Relaxed surfaces of ThPd2 (I4/mmm)

Miller indices refer to the conventional cell with roughly a = 4.2 Å, c = 14.4 Å. A slab's termination, or an adsorbate's site, needn't be the most stable one. Unless it was free, the lattice is the bulk crystal's, which may come from another functional.

A (001) slab (4 Pd and 2 Th atoms), relaxed in RPBE:
6
Lattice="4.2052 0 0 0 4.2052 0 0 0 20.1549" pbc="T T F"
Th 0 0 7.876
Pd 2.103 2.103 8.111
Pd 2.103 0 10.077
Pd 0 2.103 10.077
Pd 2.103 2.103 12.044
Th 0 0 12.279

A (001) slab with H added as an adsorbate (1 H, 8 Pd and 4 Th atoms), relaxed in RPBE with the first 8 atoms held:
13
Lattice="4.2052 4.2052 0 -4.2052 4.2052 0 0 0 20.1549" pbc="T T F"
Th 0 0 6.626
Th 0 4.205 6.626
Pd -2.103 2.103 6.861
Pd 2.103 2.103 6.861
Pd 0 2.103 8.827
Pd -2.103 4.205 8.827
Pd 2.103 4.205 8.827
Pd 0 6.308 8.827
Pd -2.103 2.103 10.806
Pd 2.103 2.103 10.786
Th 0 0 11.002
Th 0 4.205 11.002
H 2.103 2.103 12.427

A (001) slab with CO added as an adsorbate (1 C, 1 O, 8 Pd and 4 Th atoms), relaxed in RPBE with the first 8 atoms held:
14
Lattice="4.2052 4.2052 0 -4.2052 4.2052 0 0 0 20.1549" pbc="T T F"
Th 0 0 6.626
Th 0 4.205 6.626
Pd -2.103 2.103 6.861
Pd 2.103 2.103 6.861
Pd 0 2.103 8.827
Pd -2.103 4.205 8.827
Pd 2.103 4.205 8.827
Pd 0 6.308 8.827
Pd -2.088 6.305 10.737
Pd -2.098 2.116 10.758
Th 0.003 4.226 11.142
Th 4.179 4.227 11.141
C -0.74 1.966 12.536
O -0.553 3.028 13.195

A (001) slab with CO added as an adsorbate (1 C, 1 O, 8 Pd and 4 Th atoms), relaxed in RPBE with the first 8 atoms held:
14
Lattice="4.2052 4.2052 0 -4.2052 4.2052 0 0 0 20.1549" pbc="T T F"
Th 0 0 6.626
Th 0 4.205 6.626
Pd -2.103 2.103 6.861
Pd 2.103 2.103 6.861
Pd 0 2.103 8.827
Pd -2.103 4.205 8.827
Pd 2.103 4.205 8.827
Pd 0 6.308 8.827
Pd -2.092 6.312 10.755
Pd 2.092 6.312 10.755
Th 0 0.055 11.137
Th 0 4.21 11.108
C 0 1.981 12.732
O 0 3.016 13.395
